Relaxed surfaces of Rh2Ga5 (C2/c)

Miller indices refer to the conventional cell with roughly a = 13.2 Å, b = 4.8 Å, c = 7.4 Å, beta = 103.4°. A slab's termination, or an adsorbate's site, needn't be the most stable one. Unless it was free, the lattice is the bulk crystal's, which may come from another functional.

A (20-1) slab (20 Ga and 8 Rh atoms), relaxed in RPBE:
28
Lattice="4.8541 0 0 2.427 8.7827 0 0 0 24.1383" pbc="T T F"
Ga 5.597 6.827 7.351
Rh 1.894 0.168 7.591
Ga 1.82 2.64 7.558
Ga 4.301 0.969 7.866
Ga 4.281 4.18 8.137
Rh 1.866 4.936 8.576
Ga 3.148 7.074 8.687
Ga 1.983 0.416 10.044
Rh 3.247 2.572 10.057
Ga 5.684 3.422 10.515
Ga 5.647 6.495 10.662
Ga 3.301 4.966 10.8
Rh 3.192 7.414 11.329
Ga 4.428 0.862 11.47
Ga 2.853 2.831 12.669
Rh 1.662 5.061 12.809
Ga 6.408 7.509 13.339
Ga 4.061 5.98 13.476
Ga 1.597 0.27 13.624
Rh 4.034 1.12 14.082
Ga 5.298 3.276 14.094
Ga 1.706 5.401 15.451
Rh 2.989 7.539 15.563
Ga 5.427 8.295 16.001
Ga 2.98 2.724 16.273
Rh 5.387 3.524 16.548
Ga 0.607 1.053 16.581
Ga 4.111 5.648 16.787

A (20-1) slab with H added as an adsorbate (40 Ga, 1 H and 16 Rh atoms), relaxed in RPBE with the first 28 atoms held:
57
Lattice="2.427 8.7827 0 -9.7081 0 0 0 0 24.1383" pbc="T T F"
Ga -4.111 6.827 6.101
Ga 0.743 6.827 6.101
Rh -7.814 0.168 6.341
Rh -2.96 0.168 6.341
Ga -7.888 2.64 6.308
Ga -3.034 2.64 6.308
Ga -5.407 0.969 6.616
Ga -0.553 0.969 6.616
Ga -5.427 4.18 6.887
Ga -0.573 4.18 6.887
Rh -7.843 4.936 7.326
Rh -2.989 4.936 7.326
Ga -6.56 7.074 7.437
Ga -1.706 7.074 7.437
Ga -7.725 0.416 8.794
Ga -2.871 0.416 8.794
Rh -6.461 2.572 8.807
Rh -1.607 2.572 8.807
Ga -4.024 3.422 9.265
Ga 0.83 3.422 9.265
Ga -4.061 6.495 9.412
Ga 0.793 6.495 9.412
Ga -6.408 4.966 9.55
Ga -1.553 4.966 9.55
Rh -6.516 7.414 10.079
Rh -1.662 7.414 10.079
Ga -5.28 0.862 10.22
Ga -0.426 0.862 10.22
Ga -6.89 2.809 11.41
Ga -2.045 2.807 11.41
Rh -8.056 5.057 11.555
Rh -3.193 5.064 11.551
Ga -3.324 7.515 12.077
Ga 1.574 7.497 12.106
Ga -5.659 5.976 12.232
Ga -0.793 5.985 12.227
Ga -3.257 0.223 12.325
Ga -8.119 0.286 12.406
Rh -0.834 1.109 12.818
Ga -4.46 3.314 12.828
Ga 0.386 3.293 12.819
Rh -5.667 1.131 12.874
Ga -3.112 5.324 14.204
Ga -7.961 5.39 14.201
Rh -1.877 7.504 14.307
Rh -6.714 7.554 14.349
Ga -4.268 8.264 14.755
Ga 0.577 8.29 14.766
Ga -6.782 2.683 14.867
Ga -1.874 2.723 15.088
Ga -4.107 1.05 15.197
Rh 0.529 3.516 15.269
Ga -9.154 1.048 15.384
Rh -4.412 3.486 15.368
Ga -5.536 5.699 15.548
Ga -0.697 5.658 15.528
H -5.393 2.957 16.586

A (20-1) slab with H added as an adsorbate (40 Ga, 1 H and 16 Rh atoms), relaxed in RPBE with the first 28 atoms held:
57
Lattice="2.427 8.7827 0 -9.7081 0 0 0 0 24.1383" pbc="T T F"
Ga -4.111 6.827 6.101
Ga 0.743 6.827 6.101
Rh -7.814 0.168 6.341
Rh -2.96 0.168 6.341
Ga -7.888 2.64 6.308
Ga -3.034 2.64 6.308
Ga -5.407 0.969 6.616
Ga -0.553 0.969 6.616
Ga -5.427 4.18 6.887
Ga -0.573 4.18 6.887
Rh -7.843 4.936 7.326
Rh -2.989 4.936 7.326
Ga -6.56 7.074 7.437
Ga -1.706 7.074 7.437
Ga -7.725 0.416 8.794
Ga -2.871 0.416 8.794
Rh -6.461 2.572 8.807
Rh -1.607 2.572 8.807
Ga -4.024 3.422 9.265
Ga 0.83 3.422 9.265
Ga -4.061 6.495 9.412
Ga 0.793 6.495 9.412
Ga -6.408 4.966 9.55
Ga -1.553 4.966 9.55
Rh -6.516 7.414 10.079
Rh -1.662 7.414 10.079
Ga -5.28 0.862 10.22
Ga -0.426 0.862 10.22
Ga -6.909 2.792 11.407
Ga -2.03 2.81 11.403
Rh -3.187 5.082 11.537
Rh -8.059 5.053 11.564
Ga -3.312 7.542 12.086
Ga 1.524 7.498 12.075
Ga -5.659 5.992 12.205
Ga -0.812 5.977 12.239
Ga -8.129 0.287 12.447
Ga -3.292 0.25 12.408
Ga -4.461 3.3 12.708
Rh -0.85 1.088 12.824
Ga 0.398 3.257 12.814
Rh -5.685 1.147 12.938
Ga -3.178 5.243 14.189
Ga -8.166 5.378 14.222
Rh -1.932 7.426 14.344
Rh -6.766 7.456 14.313
Ga -4.337 8.163 14.779
Ga 0.52 8.259 14.789
Ga -6.886 2.615 15.013
Ga -1.982 2.591 15.058
Rh -4.475 3.332 15.269
Rh 0.41 3.425 15.269
Ga -4.321 0.9 15.412
Ga -9.219 0.951 15.405
Ga -5.693 5.473 15.399
Ga -0.84 5.545 15.613
H -4.112 3.753 16.775

A (20-1) slab with CO added as an adsorbate (1 C, 40 Ga, 1 O and 16 Rh atoms), relaxed in RPBE with the first 28 atoms held:
58
Lattice="2.427 8.7827 0 -9.7081 0 0 0 0 24.1383" pbc="T T F"
Ga -4.111 6.827 6.101
Ga 0.743 6.827 6.101
Rh -7.814 0.168 6.341
Rh -2.96 0.168 6.341
Ga -7.888 2.64 6.308
Ga -3.034 2.64 6.308
Ga -5.407 0.969 6.616
Ga -0.553 0.969 6.616
Ga -5.427 4.18 6.887
Ga -0.573 4.18 6.887
Rh -7.843 4.936 7.326
Rh -2.989 4.936 7.326
Ga -6.56 7.074 7.437
Ga -1.706 7.074 7.437
Ga -7.725 0.416 8.794
Ga -2.871 0.416 8.794
Rh -6.461 2.572 8.807
Rh -1.607 2.572 8.807
Ga -4.024 3.422 9.265
Ga 0.83 3.422 9.265
Ga -4.061 6.495 9.412
Ga 0.793 6.495 9.412
Ga -6.408 4.966 9.55
Ga -1.553 4.966 9.55
Rh -6.516 7.414 10.079
Rh -1.662 7.414 10.079
Ga -5.28 0.862 10.22
Ga -0.426 0.862 10.22
Ga -6.9 2.818 11.422
Ga -2.019 2.812 11.414
Rh -8.034 5.069 11.562
Rh -3.189 5.056 11.579
Ga -3.293 7.5 12.091
Ga 1.524 7.519 12.08
Ga -5.641 5.976 12.225
Ga -0.79 5.993 12.21
Ga -8.108 0.207 12.307
Ga -3.26 0.314 12.432
Rh -5.69 1.107 12.791
Ga -4.445 3.273 12.839
Rh -0.798 1.133 12.883
Ga 0.385 3.342 12.863
Ga -7.896 5.238 14.213
Ga -3.191 5.417 14.221
Rh -6.745 7.467 14.299
Rh -1.873 7.552 14.324
Ga 0.578 8.247 14.765
Ga -4.288 8.308 14.776
Ga -1.949 2.689 14.941
Ga -8.974 1.02 15.144
Ga -6.703 2.644 15.072
Rh -4.34 3.508 15.294
Ga -4.326 1.034 15.413
Ga -0.714 5.648 15.382
Rh 0.462 3.465 15.517
Ga -5.572 5.655 15.621
C 0.487 3.406 17.41
O 0.515 3.385 18.571

A (20-1) slab (40 Ga and 16 Rh atoms), relaxed in RPBE with the first 28 atoms held:
56
Lattice="2.427 8.7827 0 -9.7081 0 0 0 0 24.1383" pbc="T T F"
Ga -4.111 6.827 6.101
Ga 0.743 6.827 6.101
Rh -7.814 0.168 6.341
Rh -2.96 0.168 6.341
Ga -7.888 2.64 6.308
Ga -3.034 2.64 6.308
Ga -5.407 0.969 6.616
Ga -0.553 0.969 6.616
Ga -5.427 4.18 6.887
Ga -0.573 4.18 6.887
Rh -7.843 4.936 7.326
Rh -2.989 4.936 7.326
Ga -6.56 7.074 7.437
Ga -1.706 7.074 7.437
Ga -7.725 0.416 8.794
Ga -2.871 0.416 8.794
Rh -6.461 2.572 8.807
Rh -1.607 2.572 8.807
Ga -4.024 3.422 9.265
Ga 0.83 3.422 9.265
Ga -4.061 6.495 9.412
Ga 0.793 6.495 9.412
Ga -6.408 4.966 9.55
Ga -1.553 4.966 9.55
Rh -6.516 7.414 10.079
Rh -1.662 7.414 10.079
Ga -5.28 0.862 10.22
Ga -0.426 0.862 10.22
Ga -6.854 2.83 11.416
Ga -2.004 2.827 11.417
Rh -8.048 5.061 11.556
Rh -3.193 5.06 11.559
Ga -3.296 7.508 12.092
Ga 1.564 7.509 12.091
Ga -5.647 5.976 12.228
Ga -0.791 5.981 12.224
Ga -8.109 0.276 12.387
Ga -3.255 0.277 12.386
Rh -5.672 1.118 12.828
Rh -0.816 1.119 12.835
Ga 0.441 3.278 12.842
Ga -4.415 3.278 12.85
Ga -8.005 5.4 14.2
Ga -3.159 5.41 14.203
Rh -6.719 7.536 14.32
Rh -1.864 7.541 14.32
Ga 0.575 8.289 14.749
Ga -4.279 8.304 14.754
Ga -6.729 2.72 15.027
Ga -1.878 2.732 15.024
Ga -9.099 1.048 15.345
Ga -4.241 1.054 15.343
Rh -4.322 3.526 15.3
Rh 0.528 3.521 15.294
Ga -0.746 5.646 15.549
Ga -5.6 5.648 15.561

A (20-1) slab (20 Ga and 8 Rh atoms), relaxed in r2SCAN:
28
Lattice="4.7515 0 0 2.3757 8.6048 0 0 0 23.9771" pbc="T T F"
Ga 5.499 6.719 7.386
Rh 1.888 0.202 7.592
Ga 1.778 2.624 7.606
Ga 4.24 1.001 7.789
Ga 4.208 4.111 8.143
Rh 1.845 4.877 8.587
Ga 3.094 6.975 8.665
Ga 1.968 0.399 10
Rh 3.181 2.527 9.998
Ga 5.574 3.386 10.482
Ga 5.536 6.36 10.624
Ga 3.254 4.87 10.759
Rh 3.125 7.28 11.263
Ga 4.36 0.876 11.407
Ga 2.768 2.749 12.57
Rh 1.627 4.95 12.714
Ga 6.249 7.36 13.218
Ga 3.967 5.87 13.353
Ga 1.553 0.239 13.495
Rh 3.947 1.099 13.98
Ga 5.16 3.226 13.977
Ga 1.658 5.255 15.312
Rh 2.906 7.353 15.39
Ga 5.295 8.119 15.834
Ga 2.888 2.624 16.188
Ga 0.598 1.001 16.371
Rh 5.239 3.423 16.386
Ga 4.004 5.511 16.591

A (110) slab (30 Ga and 12 Rh atoms), relaxed in r2SCAN:
42
Lattice="6.9489 0 0 -1.6478 7.1823 0 0 0 27.0491" pbc="T T F"
Ga 5.487 4.566 7.337
Ga 4.011 0.843 7.802
Ga 0.105 6.831 7.901
Ga -0.221 1.908 8.057
Rh 4.464 6.694 8.112
Ga 2.793 4.849 8.236
Rh 0.496 4.186 8.864
Rh 4.603 3.031 9.182
Ga 2.255 2.381 9.434
Ga 5.392 5.28 10.001
Rh 0.951 0.428 10.273
Ga 5.286 0.487 10.293
Ga 1.268 5.955 10.452
Ga -0.264 2.8 10.896
Ga 3.895 3.784 11.576
Ga 2.401 0.918 12.144
Rh 2.699 6.376 12.408
Ga 5.369 6.357 12.379
Ga 5.219 1.472 12.789
Ga 1.304 4.356 12.795
Rh 5.92 3.756 13.328
Rh 3.081 2.681 13.721
Ga 0.748 2.081 14.254
Ga 3.782 4.965 14.261
Rh 6.302 0.061 14.641
Ga 3.632 0.08 14.67
Ga -0.349 5.518 14.905
Ga 5.106 2.653 15.473
Ga 2.316 3.637 16.153
Ga 0.784 0.482 16.597
Ga 3.715 5.95 16.757
Rh 1.101 6.009 16.776
Ga 3.609 1.157 17.048
Ga -0.203 4.056 17.615
Rh 4.398 3.405 17.868
Rh 1.556 2.251 18.185
Ga 6.208 1.588 18.813
Rh 2.889 6.925 18.937
Ga 2.273 4.529 18.992
Ga 0.299 6.789 19.148
Ga 4.99 5.594 19.247
Ga 3.515 1.871 19.712

A (11-1) slab (30 Ga and 12 Rh atoms), relaxed in r2SCAN:
42
Lattice="6.9489 0 0 -3.2723 8.1344 0 0 0 26.0672" pbc="T T F"
Ga 1.775 1.087 7.661
Ga 3.805 6.374 8.143
Rh -0.758 6.923 8.088
Ga 3.045 3.806 8.175
Ga -1.204 4.505 8.309
Rh 0.779 3.106 8.782
Ga 4.203 0.281 8.965
Ga 1.243 5.641 8.962
Ga -0.267 1.024 9.404
Rh 4.767 2.64 9.592
Ga 2.527 2.278 10.445
Ga -1.528 7.037 10.413
Rh 2.793 7.02 10.426
Ga 4.018 4.653 11.013
Ga -0.253 3.447 11.071
Rh 0.95 0.97 11.757
Ga 5.256 0.968 11.791
Ga 1.298 5.62 11.776
Rh -1.019 5.483 12.605
Ga 3.831 7.008 12.768
Ga -0.247 7.858 12.791
Ga 2.299 2.399 13.277
Ga 5.17 3.249 13.299
Rh 3.071 4.773 13.462
Ga 0.069 1.154 14.276
Rh 4.374 1.151 14.31
Ga 0.754 4.637 14.291
Ga 2.306 6.809 14.996
Ga -1.966 5.603 15.054
Rh -0.741 3.236 15.641
Ga -0.475 7.979 15.622
Ga 3.58 3.219 15.654
Rh -2.714 7.616 16.475
Ga 5.592 1.098 16.663
Ga 1.121 1.841 17.102
Ga 0.809 4.615 17.105
Rh 1.273 7.151 17.285
Ga 3.256 5.751 17.758
Ga 5.196 3.883 17.924
Ga -0.993 6.451 17.892
Rh 2.81 3.334 17.979
Ga 3.55 1.035 18.406

A (10-1) slab (80 Ga and 32 Rh atoms), relaxed in r2SCAN:
112
Lattice="9.503 0 0 0 13.3817 0 0 0 28.3107" pbc="T T F"
Ga 6.346 0.103 7.731
Ga 5.533 6.794 7.731
Ga 3.202 2.084 8.034
Ga 8.677 8.774 8.034
Ga 7.941 2.106 8.086
Ga 6.577 4.482 8.078
Ga 3.938 8.797 8.086
Ga 5.301 11.172 8.078
Ga 1.995 4.487 8.304
Ga 0.38 11.177 8.304
Rh 5.499 2.42 8.794
Rh 0.755 2.48 8.777
Rh 6.379 9.111 8.794
Rh 1.621 9.171 8.777
Ga 1.672 0.185 8.912
Ga 0.703 6.876 8.912
Rh 3.165 6.477 9.09
Rh 7.718 6.504 9.104
Rh 4.161 13.195 9.104
Rh 8.714 13.168 9.09
Ga 8.982 4.443 9.578
Ga 2.897 11.134 9.578
Ga 4.443 4.469 9.758
Ga 7.436 11.16 9.758
Ga 6.437 0.495 10.313
Ga 5.441 7.186 10.313
Ga 8.955 1.598 10.722
Ga 3.904 1.686 10.698
Ga 2.924 8.289 10.722
Ga 7.975 8.377 10.698
Ga 1.666 3.039 11.252
Ga 6.435 3.046 11.286
Ga 0.71 9.73 11.252
Ga 5.444 9.737 11.286
Ga 2.662 5.684 11.546
Ga 7.548 5.708 11.536
Ga 4.33 12.398 11.536
Ga 9.217 12.375 11.546
Rh 8.825 3.674 12.109
Rh 3.054 10.365 12.109
Rh 4.064 3.678 12.182
Rh 7.815 10.369 12.182
Rh 5.444 0.957 12.675
Rh 6.435 7.648 12.675
Rh 0.665 0.995 12.79
Rh 1.711 7.686 12.79
Ga 5.078 5.683 13.148
Ga 6.801 12.374 13.148
Ga 0.37 5.672 13.161
Ga 2.006 12.362 13.161
Ga 3.072 1.605 13.478
Ga 7.834 1.676 13.512
Ga 8.807 8.296 13.478
Ga 4.045 8.367 13.512
Ga 5.541 2.883 14.16
Ga 0.79 2.983 14.151
Ga 6.337 9.574 14.16
Ga 1.586 9.674 14.151
Ga 3.083 4.19 14.799
Ga 7.823 4.261 14.833
Ga 8.796 10.88 14.799
Ga 4.055 10.951 14.833
Ga 5.121 0.194 15.15
Ga 6.757 6.885 15.15
Ga 0.327 0.183 15.163
Ga 2.049 6.874 15.163
Rh 5.417 4.871 15.52
Rh 6.462 11.562 15.52
Rh 0.692 4.909 15.636
Rh 1.684 11.6 15.636
Rh 8.815 2.188 16.129
Rh 3.063 8.879 16.129
Rh 4.074 2.192 16.202
Rh 7.805 8.883 16.202
Ga 2.797 0.158 16.775
Ga 7.414 0.182 16.765
Ga 9.082 6.849 16.775
Ga 4.465 6.873 16.765
Ga 1.684 2.82 17.025
Ga 0.692 9.511 17.025
Ga 6.417 2.827 17.058
Ga 5.462 9.518 17.058
Ga 8.656 4.18 17.612
Ga 4.204 4.268 17.589
Ga 3.223 10.871 17.612
Ga 7.675 10.959 17.589
Ga 1.686 5.371 17.998
Ga 0.69 12.062 17.998
Ga 9.194 1.397 18.553
Ga 2.685 8.088 18.553
Ga 4.23 1.423 18.733
Ga 7.648 8.114 18.733
Rh 3.963 6.08 19.221
Rh 8.913 6.053 19.207
Rh 2.966 12.743 19.207
Rh 7.916 12.771 19.221
Ga 6.424 5.681 19.399
Ga 5.455 12.372 19.399
Rh 0.748 3.446 19.517
Rh 5.506 3.386 19.534
Rh 1.628 10.137 19.517
Rh 6.373 10.076 19.534
Ga 6.747 1.379 20.006
Ga 5.132 8.07 20.006
Ga 1.826 1.385 20.233
Ga 3.189 3.76 20.224
Ga 0.55 8.075 20.233
Ga 8.69 10.451 20.224
Ga 7.953 3.782 20.276
Ga 3.925 10.473 20.276
Ga 1.594 5.763 20.58
Ga 0.782 12.454 20.58
